Relaxed surfaces of Nb5Ni4P4 (I4/m)

Miller indices refer to the conventional cell with roughly a = 10.0 Å, c = 3.5 Å. A slab's termination, or an adsorbate's site, needn't be the most stable one. Unless it was free, the lattice is the bulk crystal's, which may come from another functional.

A (001) slab with Nb2P8 beyond the crystal's formula (Nb32Ni24P32), relaxed in r2SCAN:
88
Lattice="9.9304 0 0 0 9.9304 0 0 0 27.0677" pbc="T T F"
Nb 0 0 7.329
P 2.435 0.56 7.502
P 9.371 2.435 7.502
P 0.56 7.495 7.502
P 7.495 9.371 7.502
Ni 3.917 0.84 9.12
P 5.555 2.417 9.092
Ni 9.091 3.917 9.12
P 2.417 4.376 9.092
P 7.514 5.555 9.092
Ni 0.84 6.013 9.12
P 4.376 7.514 9.092
Ni 6.013 9.091 9.12
Nb 7.903 1.306 9.184
Nb 1.306 2.028 9.184
Nb 8.625 7.903 9.184
Nb 2.028 8.625 9.184
Nb 4.965 4.965 9.283
Nb 0 0 10.814
P 2.6 0.564 10.889
Ni 5.76 1.087 10.899
P 9.367 2.6 10.889
Nb 3.678 3.03 10.93
Nb 6.9 3.678 10.93
Ni 1.087 4.171 10.899
Ni 8.843 5.76 10.899
Nb 3.03 6.252 10.93
Nb 6.252 6.9 10.93
P 0.564 7.33 10.889
Ni 4.171 8.843 10.899
P 7.33 9.367 10.889
Nb 7.994 1.29 12.647
Nb 1.29 1.936 12.647
Nb 8.64 7.994 12.647
Nb 1.936 8.64 12.647
Ni 3.878 0.825 12.653
P 5.519 2.371 12.663
Ni 9.105 3.878 12.653
P 2.371 4.411 12.663
Nb 4.965 4.965 12.659
P 7.56 5.519 12.663
Ni 0.825 6.052 12.653
P 4.411 7.56 12.663
Ni 6.052 9.105 12.653
Nb 0 0 14.409
P 2.594 0.554 14.405
Ni 5.79 1.087 14.414
P 9.376 2.594 14.405
Nb 3.675 3.029 14.42
Nb 6.901 3.675 14.42
Ni 1.087 4.14 14.414
Ni 8.843 5.79 14.414
Nb 3.029 6.255 14.42
Nb 6.255 6.901 14.42
P 0.554 7.336 14.405
Ni 4.14 8.843 14.414
P 7.336 9.376 14.405
Nb 7.996 1.287 16.138
Nb 1.287 1.935 16.138
Nb 8.643 7.996 16.138
Nb 1.935 8.643 16.138
Ni 3.878 0.795 16.169
P 5.529 2.365 16.178
Ni 9.136 3.878 16.169
P 2.365 4.402 16.178
P 7.565 5.529 16.178
Ni 0.795 6.053 16.169
P 4.402 7.565 16.178
Ni 6.053 9.136 16.169
Nb 4.965 4.965 16.254
Nb 0 0 17.785
Ni 5.805 1.048 17.947
Nb 3.66 2.937 17.884
Nb 6.993 3.66 17.884
Ni 1.048 4.125 17.947
Ni 8.883 5.805 17.947
Nb 2.937 6.271 17.884
Nb 6.271 6.993 17.884
Ni 4.125 8.883 17.947
P 2.548 0.589 17.976
P 9.341 2.548 17.976
P 0.589 7.382 17.976
P 7.382 9.341 17.976
P 5.525 2.53 19.565
P 2.53 4.405 19.565
P 7.401 5.525 19.565
P 4.405 7.401 19.565
Nb 4.965 4.965 19.738

A (001) slab with Nb7Ni2P10 beyond the crystal's formula (Nb32Ni22P30), relaxed in r2SCAN:
84
Lattice="9.9304 0 0 0 9.9304 0 0 0 27.0677" pbc="T T F"
Nb 0.186 0.062 7.402
P 2.513 0.577 7.517
P 9.273 2.369 7.507
P 0.423 7.547 7.491
Ni 3.897 0.922 9.148
P 5.591 2.411 9.095
Ni 9.109 3.938 9.095
P 2.423 4.368 9.093
P 7.525 5.603 9.088
Ni 0.885 6.037 9.077
Nb 1.306 2.041 9.223
P 4.281 7.434 9.151
Nb 2.042 8.618 9.206
Nb 7.964 1.326 9.298
Nb 5.02 4.976 9.265
Nb 8.702 7.918 9.283
P 7.261 9.333 10.781
Nb 0.009 9.928 10.85
P 2.623 0.558 10.882
Ni 5.768 1.08 10.897
P 9.382 2.635 10.892
Nb 3.679 3.051 10.944
Nb 6.904 3.666 10.926
Ni 1.089 4.191 10.902
Ni 8.835 5.754 10.895
Nb 6.248 6.887 10.946
P 0.579 7.296 10.89
Ni 4.202 8.835 10.877
Nb 3.022 6.242 10.975
Ni 3.884 0.827 12.64
Nb 7.992 1.281 12.64
Nb 1.292 1.938 12.638
Nb 8.642 7.99 12.641
Nb 1.935 8.634 12.636
Ni 6.067 9.105 12.616
P 5.523 2.374 12.661
Ni 9.099 3.881 12.66
P 2.363 4.408 12.681
Nb 4.966 4.965 12.676
P 7.562 5.524 12.678
Ni 0.811 6.044 12.668
P 4.421 7.566 12.667
Nb 0 0 14.392
P 2.602 0.558 14.387
Ni 5.797 1.085 14.407
P 9.372 2.591 14.407
Nb 3.673 3.027 14.43
Nb 6.903 3.684 14.428
Ni 1.081 4.139 14.427
Nb 3.031 6.261 14.432
Nb 6.253 6.906 14.427
P 0.545 7.329 14.401
Ni 4.154 8.851 14.4
P 7.333 9.372 14.39
Ni 8.829 5.791 14.452
Nb 7.991 1.299 16.141
Nb 1.286 1.914 16.124
Nb 8.648 8.008 16.122
Nb 1.944 8.654 16.093
Ni 3.877 0.774 16.166
P 5.513 2.33 16.176
Ni 9.128 3.886 16.171
P 2.342 4.407 16.186
Nb 4.956 4.968 16.218
Ni 0.764 6.061 16.191
P 4.386 7.6 16.178
Ni 6.061 9.142 16.172
P 7.635 5.563 16.287
Nb 3.659 2.924 17.845
Nb 6.931 3.639 17.77
Nb 6.194 6.978 17.785
Nb 9.876 9.919 17.802
Ni 1.068 4.043 17.92
Nb 2.924 6.277 17.862
P 0.684 7.462 17.917
P 2.542 0.597 17.975
Ni 5.787 1.027 17.972
P 9.305 2.554 17.973
Ni 4.08 8.858 17.991
P 7.371 9.292 17.979
P 5.623 2.596 19.56
P 2.452 4.388 19.551
P 4.542 7.349 19.576
Nb 4.779 4.903 19.666

A (001) slab with Nb2P6 beyond the crystal's formula (Nb32Ni24P30), relaxed in r2SCAN:
86
Lattice="9.9304 0 0 0 9.9304 0 0 0 27.0677" pbc="T T F"
Nb 9.737 9.866 7.4
P 9.519 2.388 7.494
P 0.661 7.561 7.497
P 7.405 9.344 7.502
P 5.554 2.423 9.096
Ni 9.072 3.893 9.076
P 2.424 4.36 9.087
P 7.52 5.546 9.087
Ni 0.833 6.009 9.091
P 4.347 7.552 9.084
Ni 5.993 9.094 9.14
Nb 7.909 1.312 9.194
Nb 1.292 1.998 9.235
Nb 8.615 7.896 9.203
Ni 3.949 0.832 9.291
Nb 4.942 4.988 9.283
Nb 1.987 8.635 9.257
Nb 9.912 9.929 10.818
P 2.574 0.558 10.901
Ni 5.806 1.102 10.925
P 9.372 2.621 10.874
Nb 3.686 3.027 10.928
Nb 6.896 3.678 10.928
Ni 1.097 4.167 10.878
Ni 8.843 5.741 10.895
Nb 3.025 6.266 10.915
Nb 6.252 6.892 10.925
P 0.552 7.307 10.879
Ni 4.175 8.831 10.922
P 7.319 9.362 10.885
Ni 3.88 0.821 12.65
Nb 7.997 1.295 12.638
Nb 1.288 1.944 12.645
Ni 9.105 3.876 12.65
Ni 0.829 6.049 12.645
Nb 8.642 7.99 12.646
Nb 1.932 8.642 12.65
P 5.517 2.376 12.67
P 2.371 4.41 12.658
Nb 4.964 4.968 12.658
P 7.559 5.517 12.662
P 4.411 7.556 12.669
Ni 6.056 9.101 12.659
P 2.594 0.556 14.41
Ni 5.79 1.09 14.418
P 9.378 2.589 14.397
Nb 3.677 3.022 14.423
Nb 6.899 3.67 14.43
Ni 1.085 4.145 14.418
Ni 8.84 5.795 14.408
Nb 3.033 6.253 14.418
Nb 6.254 6.906 14.422
P 0.554 7.34 14.398
Ni 4.136 8.846 14.423
P 7.337 9.378 14.406
Nb 0.001 9.927 14.41
Nb 8 1.287 16.14
Nb 1.279 1.938 16.14
Ni 9.09 3.863 16.143
Ni 0.79 6.064 16.146
Nb 8.644 8.003 16.143
Ni 3.869 0.798 16.189
P 5.523 2.344 16.194
P 2.391 4.407 16.167
Nb 4.983 4.967 16.25
P 7.576 5.534 16.182
P 4.413 7.588 16.189
Nb 1.94 8.63 16.152
Ni 6.052 9.154 16.173
Nb 3.673 2.967 17.833
Ni 1.016 4.133 17.777
Nb 2.978 6.261 17.811
Nb 0.023 9.908 17.784
Nb 6.986 3.654 17.874
Ni 8.902 5.801 17.928
Nb 6.28 7 17.865
P 2.542 0.606 17.981
Ni 5.823 1.072 17.992
P 9.341 2.542 17.972
P 0.618 7.344 17.984
Ni 4.132 8.886 17.977
P 7.376 9.349 17.981
P 5.377 2.577 19.574
P 7.49 5.551 19.566
P 4.304 7.335 19.571
Nb 5.159 5.03 19.668

A (001) slab with Nb2Ni4P8 beyond the crystal's formula (Nb27Ni24P28), relaxed in r2SCAN:
79
Lattice="9.9304 0 0 0 9.9304 0 0 0 25.3123" pbc="T T F"
Nb 0 0 7.355
P 2.511 0.497 7.414
P 7.42 9.433 7.414
P 9.399 2.434 7.507
P 0.532 7.496 7.507
Ni 5.768 0.911 7.631
Ni 4.162 9.02 7.631
P 5.57 2.483 9.083
Ni 9.099 3.92 9.11
P 2.416 4.366 9.08
P 7.515 5.565 9.08
Ni 0.832 6.01 9.11
P 4.36 7.447 9.083
Ni 3.857 0.932 9.17
Nb 7.944 1.303 9.199
Nb 1.321 2.004 9.164
Nb 8.609 7.926 9.164
Nb 1.987 8.628 9.199
Ni 6.073 8.999 9.17
Nb 4.965 4.965 9.291
Nb 0 0 10.825
P 2.579 0.567 10.909
Ni 5.765 1.089 10.877
P 9.389 2.608 10.89
Nb 3.684 3.031 10.94
Nb 6.924 3.677 10.922
Ni 1.095 4.16 10.879
Ni 8.836 5.771 10.879
Nb 3.007 6.254 10.922
Nb 6.246 6.9 10.94
P 0.541 7.323 10.89
Ni 4.166 8.841 10.877
P 7.352 9.363 10.909
Ni 3.894 0.787 12.656
Nb 8.014 1.292 12.656
Nb 1.298 1.947 12.656
P 5.535 2.358 12.656
Ni 9.141 3.889 12.656
P 2.353 4.409 12.656
Nb 4.965 4.965 12.656
P 7.578 5.522 12.656
Ni 0.789 6.041 12.656
P 4.395 7.573 12.656
Nb 8.632 7.983 12.656
Nb 1.916 8.638 12.656
Ni 6.036 9.143 12.656
P 2.579 0.567 14.404
Ni 5.765 1.089 14.435
P 9.389 2.608 14.422
Nb 3.684 3.031 14.373
Nb 6.924 3.677 14.39
Ni 1.095 4.16 14.433
Ni 8.836 5.771 14.433
Nb 3.007 6.254 14.39
Nb 6.246 6.9 14.373
P 0.541 7.323 14.422
Ni 4.166 8.841 14.435
P 7.352 9.363 14.404
Nb 0 0 14.487
Nb 4.965 4.965 16.021
Ni 3.857 0.932 16.143
Nb 7.944 1.303 16.113
Nb 1.321 2.004 16.148
Nb 8.609 7.926 16.148
Nb 1.987 8.628 16.113
Ni 6.073 8.999 16.143
P 5.57 2.483 16.229
Ni 9.099 3.92 16.202
P 2.416 4.366 16.232
P 7.515 5.565 16.232
Ni 0.832 6.01 16.202
P 4.36 7.447 16.229
Ni 5.768 0.911 17.682
Ni 4.162 9.02 17.682
P 9.399 2.434 17.805
P 0.532 7.496 17.805
P 2.511 0.497 17.898
P 7.42 9.433 17.898
Nb 0 0 17.958

A (001) slab with Nb6P6 beyond the crystal's formula (Nb31Ni20P26), relaxed in r2SCAN:
77
Lattice="9.9304 0 0 0 9.9304 0 0 0 25.3123" pbc="T T F"
P 0.813 7.472 7.356
P 7.355 9.179 7.382
P 9.515 2.347 7.452
Nb 9.762 9.801 7.504
Nb 3.012 6.31 7.715
Nb 6.195 6.977 7.71
Ni 9.077 3.845 9.042
P 2.367 4.322 9.038
P 7.559 5.419 8.989
P 5.533 2.377 9.076
Ni 0.784 6.036 9.123
P 4.381 7.69 9.137
Ni 6.018 9.208 9.15
Nb 7.946 1.299 9.167
Nb 4.94 4.938 9.22
Nb 8.597 7.943 9.203
Ni 3.907 0.842 9.26
Nb 1.273 1.932 9.251
Nb 1.923 8.621 9.282
Ni 8.819 5.755 10.832
Nb 9.913 0.011 10.88
P 2.582 0.57 10.918
Ni 5.801 1.102 10.91
P 9.365 2.624 10.87
Nb 3.67 3.037 10.927
Nb 6.898 3.681 10.904
Ni 1.085 4.169 10.869
Nb 3.024 6.258 10.915
Nb 6.265 6.901 10.889
P 0.535 7.31 10.91
Ni 4.146 8.849 10.924
P 7.341 9.385 10.899
Ni 9.108 3.881 12.643
P 7.581 5.515 12.648
Ni 6.058 9.099 12.646
Ni 3.872 0.831 12.666
Nb 7.998 1.294 12.651
Nb 1.282 1.96 12.653
P 5.511 2.382 12.653
P 2.35 4.415 12.664
Nb 4.965 4.965 12.656
Ni 0.822 6.049 12.669
P 4.42 7.549 12.659
Nb 8.649 7.971 12.659
Nb 1.932 8.636 12.661
P 2.589 0.545 14.413
Ni 5.784 1.082 14.388
P 9.395 2.621 14.403
Nb 3.666 3.03 14.423
Nb 6.907 3.673 14.398
Ni 8.845 5.761 14.443
Nb 3.033 6.25 14.409
Nb 6.261 6.893 14.385
P 0.566 7.306 14.442
Ni 4.129 8.828 14.402
P 7.349 9.361 14.394
Nb 0.018 9.919 14.432
Ni 1.111 4.175 14.48
Nb 8.007 1.309 16.031
Nb 1.333 1.987 16.109
Nb 4.99 4.992 16.092
Nb 8.657 7.998 16.061
Nb 1.985 8.632 16.145
Ni 6.023 9.089 16.053
Ni 3.913 0.723 16.163
P 5.549 2.241 16.175
Ni 9.147 3.894 16.189
P 4.397 7.553 16.236
P 2.372 4.511 16.324
P 7.564 5.609 16.275
Ni 0.853 6.086 16.27
Nb 3.735 2.954 17.602
Nb 6.918 3.621 17.598
Nb 0.169 0.129 17.809
P 2.576 0.751 17.93
P 0.415 7.583 17.861
P 9.117 2.458 17.956

A (001) slab with Nb4P6 beyond the crystal's formula (Nb34Ni24P30), relaxed in r2SCAN:
88
Lattice="9.9304 0 0 0 9.9304 0 0 0 27.0677" pbc="T T F"
P 0.75 7.456 7.369
P 9.542 2.376 7.478
P 7.427 9.318 7.478
Nb 9.773 9.819 7.488
Nb 2.916 6.321 7.764
P 4.498 7.58 9.047
P 5.547 2.383 9.086
Ni 9.061 3.869 9.068
P 2.392 4.314 9.055
P 7.541 5.536 9.077
Ni 0.736 6.011 9.14
Ni 6.022 9.134 9.13
Nb 7.936 1.304 9.188
Nb 4.998 4.932 9.23
Nb 8.607 7.924 9.214
Ni 3.924 0.84 9.271
Nb 1.279 1.94 9.263
Nb 1.943 8.574 9.276
Nb 9.914 0.003 10.854
P 2.587 0.55 10.913
Ni 5.803 1.093 10.918
P 9.367 2.628 10.879
Nb 3.681 3.032 10.921
Nb 6.891 3.684 10.918
Ni 1.097 4.153 10.874
Ni 8.844 5.725 10.889
Nb 3.024 6.26 10.885
Nb 6.268 6.901 10.931
P 0.517 7.319 10.915
Ni 4.15 8.812 10.87
P 7.33 9.367 10.895
P 2.37 4.414 12.649
Nb 4.965 4.969 12.643
P 4.408 7.561 12.647
Ni 6.049 9.101 12.649
Ni 3.877 0.824 12.658
Nb 7.997 1.291 12.656
Nb 1.293 1.945 12.656
P 5.518 2.372 12.659
Ni 9.101 3.87 12.658
P 7.569 5.514 12.662
Ni 0.837 6.048 12.655
Nb 8.639 7.994 12.67
Nb 1.936 8.637 12.661
P 2.595 0.552 14.419
Ni 5.794 1.096 14.41
P 9.378 2.593 14.409
Nb 3.672 3.021 14.412
Nb 6.899 3.674 14.411
Ni 1.088 4.141 14.409
Ni 8.847 5.795 14.419
Nb 3.029 6.259 14.407
Nb 6.256 6.902 14.398
P 0.557 7.334 14.421
Ni 4.128 8.847 14.412
P 7.326 9.382 14.406
Nb 0 9.927 14.425
Nb 1.285 1.933 16.147
Ni 9.093 3.872 16.149
Nb 8.627 7.994 16.137
Ni 3.868 0.812 16.194
Nb 8.004 1.281 16.15
P 5.528 2.337 16.188
P 2.378 4.416 16.155
Nb 4.982 4.962 16.213
P 7.566 5.528 16.173
Ni 0.815 6.084 16.198
P 4.448 7.577 16.153
Nb 1.942 8.636 16.183
Ni 6.052 9.17 16.179
Nb 9.897 0.034 17.838
Nb 3.686 3.025 17.805
Ni 1.041 4.125 17.797
Nb 3.022 6.321 17.791
Nb 6.959 3.661 17.88
Ni 8.874 5.762 17.938
Nb 6.289 6.972 17.854
Ni 4.229 8.885 17.927
P 2.573 0.651 18.012
Ni 5.835 1.096 17.999
P 9.348 2.582 17.982
P 0.467 7.315 18.021
P 7.355 9.36 17.991
Nb 2.05 8.574 19.303
P 5.354 2.59 19.59
Nb 5.123 5.077 19.579
P 7.468 5.578 19.59
P 4.215 7.44 19.699
